Relaxed structures: Sc2ZrAs2Se2

Biaxial strain was applied to Sc2ZrAs2Se2 in the (001) plane. Positive strain is tensile. Indices refer to the conventional cell of the ordered crystal (Pmmm). On the tetragonal axes of the simpler crystal in which Sc and Zr aren't told apart, (001) is of the type {100}. The atoms and the rest of the lattice relaxed, so that the only stress is the imposed one.

Sc2ZrAs2Se2 (Pmmm), -2% biaxial strain in the (001) plane, relaxed in LDA (GPAW):
{"group": "Pmmm", "cell": {"a": 5.176, "b": 5.188, "c": 5.337}, "sites": [["As", "1f", 0.5, 0.5, 0], ["As", "1g", 0, 0.5, 0.5], ["Sc", "1c", 0, 0, 0.5], ["Sc", "1h", 0.5, 0.5, 0.5], ["Se", "1a", 0, 0, 0], ["Se", "1d", 0.5, 0, 0.5], ["Zr", "1e", 0, 0.5, 0]]}

Sc2ZrAs2Se2 (Pmmm), -1% biaxial strain in the (001) plane, relaxed in LDA (GPAW):
{"group": "Pmmm", "cell": {"a": 5.228, "b": 5.241, "c": 5.323}, "sites": [["As", "1f", 0.5, 0.5, 0], ["As", "1g", 0, 0.5, 0.5], ["Sc", "1c", 0, 0, 0.5], ["Sc", "1h", 0.5, 0.5, 0.5], ["Se", "1a", 0, 0, 0], ["Se", "1d", 0.5, 0, 0.5], ["Zr", "1e", 0, 0.5, 0]]}

Sc2ZrAs2Se2 (Pmmm), +1% biaxial strain in the (001) plane, relaxed in LDA (GPAW):
{"group": "Pmmm", "cell": {"a": 5.295, "b": 5.334, "c": 5.347}, "sites": [["As", "1d", 0.5, 0, 0.5], ["As", "1g", 0, 0.5, 0.5], ["Sc", "1b", 0.5, 0, 0], ["Sc", "1h", 0.5, 0.5, 0.5], ["Se", "1a", 0, 0, 0], ["Se", "1f", 0.5, 0.5, 0], ["Zr", "1c", 0, 0, 0.5]]}

Sc2ZrAs2Se2 (Pmmm), +2% biaxial strain in the (001) plane, relaxed in LDA (GPAW):
{"group": "Pmmm", "cell": {"a": 5.282, "b": 5.387, "c": 5.399}, "sites": [["As", "1d", 0.5, 0, 0.5], ["As", "1g", 0, 0.5, 0.5], ["Sc", "1b", 0.5, 0, 0], ["Sc", "1h", 0.5, 0.5, 0.5], ["Se", "1a", 0, 0, 0], ["Se", "1f", 0.5, 0.5, 0], ["Zr", "1c", 0, 0, 0.5]]}

Sc2ZrAs2Se2 (Pmmm), +2% biaxial strain in the (001) plane, other dimensions held, relaxed in LDA (GPAW):
{"group": "Pmmm", "cell": {"a": 5.309, "b": 5.387, "c": 5.399}, "sites": [["As", "1d", 0.5, 0, 0.5], ["As", "1g", 0, 0.5, 0.5], ["Sc", "1b", 0.5, 0, 0], ["Sc", "1h", 0.5, 0.5, 0.5], ["Se", "1a", 0, 0, 0], ["Se", "1f", 0.5, 0.5, 0], ["Zr", "1c", 0, 0, 0.5]]}
